Relaxed surfaces of GeCu3O4 (C2/m)

Miller indices refer to the conventional cell with roughly a = 11.5 Å, b = 2.9 Å, c = 5.2 Å, beta = 100.3°. A slab's termination, or an adsorbate's site, needn't be the most stable one. Unless it was free, the lattice is the bulk crystal's, which may come from another functional.

A (10-1) slab (12 Cu, 4 Ge and 16 O atoms, net moment 3.3 μB), relaxed in r2SCAN:
32
Lattice="2.8705 0 0 0 11.518 0 0 0 23.9522" pbc="T T F"
O 0 1.827 7.262
O 0 7.795 7.385
Cu 0 3.576 7.538
O 0 5.432 7.604
Ge 1.435 6.639 7.836
Cu 1.435 0.857 7.978
Cu 0 9.495 8.142
O 0 11.215 8.761
O 1.435 6.81 9.639
Cu 1.435 8.592 10.236
O 1.435 1.213 10.392
Ge 0 0.004 10.638
Cu 0 5.773 10.588
Cu 1.435 2.975 10.921
O 1.435 10.289 10.951
O 1.435 4.753 11.417
O 0 0.359 12.535
Cu 0 2.136 13.031
O 0 6.34 13.001
Ge 1.435 5.108 13.314
Cu 1.435 10.857 13.365
O 0 3.899 13.56
Cu 0 8.037 13.717
O 0 9.82 14.314
O 1.435 5.414 15.192
Cu 1.435 7.134 15.81
Cu 0 4.255 15.974
Ge 0 9.991 16.116
O 1.435 11.197 16.349
Cu 1.435 1.536 16.414
O 1.435 8.835 16.567
O 1.435 3.284 16.69
